Relaxed structures: Fm-3m YH2(110) on Pnma Ni2Ge(100)

4 cells of YH2(110) on 3 of Ni2Ge(100), with [1-10] along [010]; the film is strained by +3.5% and +3.1% in the plane and −1.3% along its normal. The learned potential PET-MAD placed the film on the substrate, for up to three pairs of terminations. DFT then relaxed up to 6 Å on each side of the interface, with the rest of the substrate held and the rest of the film rigid, and the same atoms of each slab alone.

The interface (30 Ge, 56 H, 60 Ni and 28 Y atoms), relaxed in r2SCAN+rVV10:
174
Lattice="3.7867 0 0 0 21.4954 0 0 0 38.4" pbc="T T F"
Ni 0.948 4.961 7.143
Ni 0.948 12.126 7.143
Ni 0.948 19.292 7.143
Ge 0.951 2.664 7.611
Ge 2.842 6.236 7.6
Ge 0.951 9.829 7.611
Ge 2.842 13.401 7.6
Ge 0.951 16.994 7.611
Ge 2.842 20.567 7.6
Ni 0.949 0.337 7.819
Ni 0.949 7.502 7.819
Ni 0.949 14.667 7.819
Ni 2.843 3.946 8.35
Ni 2.843 11.111 8.35
Ni 2.843 18.276 8.35
Ni 2.842 1.528 8.932
Ni 2.842 8.694 8.932
Ni 2.842 15.859 8.932
Ni 0.951 5.56 9.479
Ni 0.951 12.725 9.479
Ni 0.951 19.89 9.479
Ni 0.948 3.068 10.017
Ni 0.948 10.233 10.017
Ni 0.948 17.398 10.017
Ge 0.949 0.721 10.185
Ge 0.949 7.886 10.185
Ge 0.949 15.051 10.185
Ge 2.842 4.358 10.624
Ge 2.842 11.523 10.624
Ge 2.842 18.689 10.624
Ni 2.843 6.694 10.848
Ni 2.843 13.859 10.848
Ni 2.843 21.024 10.848
Ni 2.839 2.033 11.475
Ni 2.839 9.198 11.475
Ni 2.839 16.363 11.475
Ni 0.948 5.095 11.949
Ni 0.948 12.26 11.949
Ni 0.948 19.425 11.949
Ni 0.947 0.43 12.557
Ni 0.947 7.595 12.557
Ni 0.947 14.76 12.557
Ge 0.947 2.772 12.751
Ge 0.947 9.937 12.751
Ge 0.947 17.102 12.751
Ge 2.84 6.354 13.151
Ge 2.84 13.52 13.151
Ge 2.84 20.685 13.151
Ni 2.84 4.013 13.345
Ni 2.84 11.178 13.345
Ni 2.84 18.343 13.345
Ni 2.84 1.467 14.021
Ni 2.84 8.665 14.013
Ni 2.84 15.833 13.952
Ni 0.947 12.768 14.437
Ni 0.947 5.684 14.483
Ni 0.947 20.024 14.485
Ni 0.947 3.146 15.11
Ni 0.947 10.31 15.067
Ni 0.947 17.481 15.091
Ge 0.947 15.139 15.179
Ge 0.947 0.768 15.348
Ge 0.947 8.002 15.29
Ge 2.84 4.401 15.714
Ge 2.84 11.52 15.705
Ni 2.84 13.867 15.678
Ge 2.84 18.723 15.691
Ni 2.84 6.747 15.893
Ni 2.841 21.014 16.089
Ni 2.84 2.054 16.48
Ni 2.84 9.303 16.532
Ni 2.84 16.32 16.464
Ni 0.947 5.15 17.046
Ni 0.947 12.198 17.026
Ni 0.947 19.442 17.024
Ni 0.947 14.756 17.474
Ni 0.947 7.72 17.569
Ni 0.947 0.347 17.655
Ge 0.947 2.812 17.73
Ge 0.947 16.991 17.798
Ge 2.84 13.578 17.959
Ni 2.84 18.255 18.087
Ge 2.84 6.429 18.221
Ge 0.947 10.06 18.21
Ge 2.841 20.587 18.544
Ni 2.841 4.091 18.656
Ni 2.841 1.449 18.835
Ni 2.84 11.402 18.756
Ni 2.84 8.822 18.903
Ni 2.84 15.799 19.161
Y 0.947 13.232 20.203
H 2.841 17.055 20.175
H 2.841 3.953 20.307
H 2.84 11.918 20.279
H 2.84 14.651 20.306
Y 0.947 18.649 20.273
H 2.841 1.402 20.446
Y 0.947 2.611 20.52
Y 0.947 7.482 20.467
H 2.84 8.78 20.478
H 2.84 6.572 20.899
H 2.841 19.113 21.346
Y 2.84 10.46 21.999
H 0.947 11.787 21.988
H 0.948 20.052 22.043
Y 2.841 21.245 22.015
H 0.947 1.044 22.103
H 0.947 9.109 22.062
H 0.947 14.569 22.072
H 0.947 17.24 22.066
Y 2.841 15.857 22.158
H 0.947 3.872 22.288
Y 2.841 5.073 22.316
H 0.947 6.295 22.315
H 2.84 1.047 23.902
H 2.84 9.143 23.882
H 2.84 11.809 23.859
Y 0.947 13.152 23.865
H 2.84 14.468 23.911
H 2.84 17.266 23.914
Y 0.947 18.566 23.95
H 2.841 19.9 23.885
Y 0.947 2.388 23.957
H 2.841 3.671 24.045
H 2.84 6.518 24.006
Y 0.947 7.83 23.964
H 0.946 1.06 25.739
H 0.948 3.782 25.743
Y 2.84 5.108 25.741
H 0.946 6.434 25.739
H 0.948 9.156 25.743
Y 2.84 10.482 25.741
H 0.946 11.808 25.739
H 0.948 14.53 25.743
Y 2.84 15.856 25.741
H 0.946 17.182 25.739
H 0.948 19.904 25.743
Y 2.84 21.23 25.741
Y 0.949 2.42 27.537
H 2.841 3.767 27.548
Y 0.949 7.793 27.537
H 2.841 9.14 27.548
Y 0.949 13.167 27.537
H 2.841 14.514 27.548
Y 0.949 18.541 27.537
H 2.841 19.888 27.548
H 2.841 1.077 27.552
H 2.841 6.45 27.552
H 2.841 11.824 27.552
H 2.841 17.198 27.552
H 0.948 1.023 29.353
H 0.952 3.821 29.358
Y 2.846 5.106 29.429
H 0.948 6.397 29.353
H 0.952 9.194 29.358
Y 2.846 10.48 29.429
H 0.948 11.771 29.353
H 0.952 14.568 29.358
Y 2.846 15.854 29.429
H 0.948 17.144 29.353
H 0.952 19.942 29.358
Y 2.846 21.228 29.429
Y 0.958 2.418 30.965
Y 0.958 7.792 30.965
Y 0.958 13.166 30.965
Y 0.958 18.54 30.965
H 2.851 1.191 31.274
H 2.847 3.651 31.277
H 2.851 6.564 31.274
H 2.847 9.025 31.277
H 2.851 11.938 31.274
H 2.847 14.399 31.277
H 2.851 17.312 31.274
H 2.847 19.773 31.277

The strained slab of Fm-3m YH2(110) alone (56 H and 28 Y atoms), relaxed in r2SCAN+rVV10:
84
Lattice="3.7867 0 0 0 21.4954 0 0 0 25.6" pbc="T T F"
H 2.844 1.182 7.301
H 2.845 3.672 7.3
H 2.844 6.556 7.301
H 2.845 9.046 7.299
H 2.845 11.93 7.301
H 2.845 14.42 7.3
H 2.844 17.303 7.301
H 2.845 19.794 7.3
Y 0.951 2.427 7.556
Y 0.951 7.801 7.556
Y 0.951 13.175 7.556
Y 0.951 18.549 7.556
Y 2.843 5.114 9.125
Y 2.843 10.488 9.125
Y 2.843 15.862 9.125
Y 2.843 21.236 9.125
H 0.949 1.027 9.177
H 0.949 3.828 9.176
H 0.949 6.401 9.177
H 0.949 9.202 9.176
H 0.949 11.775 9.177
H 0.949 14.576 9.177
H 0.949 17.148 9.177
H 0.949 19.95 9.176
H 2.84 1.088 10.993
Y 0.946 2.427 11.001
H 2.84 3.767 10.993
H 2.84 6.462 10.993
Y 0.946 7.801 11.001
H 2.84 9.14 10.993
H 2.84 11.836 10.993
Y 0.946 13.175 11.001
H 2.84 14.514 10.993
H 2.84 17.21 10.993
Y 0.947 18.549 11.001
H 2.84 19.888 10.993
H 0.945 1.066 12.799
H 0.947 3.788 12.802
Y 2.839 5.114 12.8
H 0.945 6.44 12.799
H 0.947 9.161 12.802
Y 2.839 10.487 12.8
H 0.945 11.813 12.799
H 0.947 14.535 12.802
Y 2.839 15.861 12.8
H 0.945 17.187 12.799
H 0.947 19.909 12.802
Y 2.839 21.235 12.8
H 2.839 1.082 14.612
Y 0.947 2.425 14.596
H 2.84 3.772 14.607
H 2.839 6.456 14.612
Y 0.947 7.799 14.596
H 2.84 9.146 14.607
H 2.839 11.83 14.612
Y 0.947 13.173 14.596
H 2.84 14.52 14.607
H 2.839 17.204 14.612
Y 0.947 18.547 14.596
H 2.84 19.894 14.607
H 0.947 1.028 16.412
H 0.95 3.826 16.417
H 0.947 6.402 16.412
H 0.95 9.2 16.417
H 0.947 11.776 16.412
H 0.95 14.574 16.417
H 0.947 17.15 16.412
H 0.95 19.948 16.417
Y 2.844 5.112 16.488
Y 2.844 10.486 16.488
Y 2.844 15.86 16.488
Y 2.844 21.234 16.488
Y 0.957 2.424 18.024
Y 0.957 7.797 18.024
Y 0.957 13.171 18.024
Y 0.957 18.545 18.024
H 2.85 1.196 18.333
H 2.846 3.657 18.336
H 2.85 6.57 18.333
H 2.846 9.031 18.336
H 2.85 11.944 18.333
H 2.846 14.405 18.336
H 2.85 17.318 18.333
H 2.846 19.779 18.336
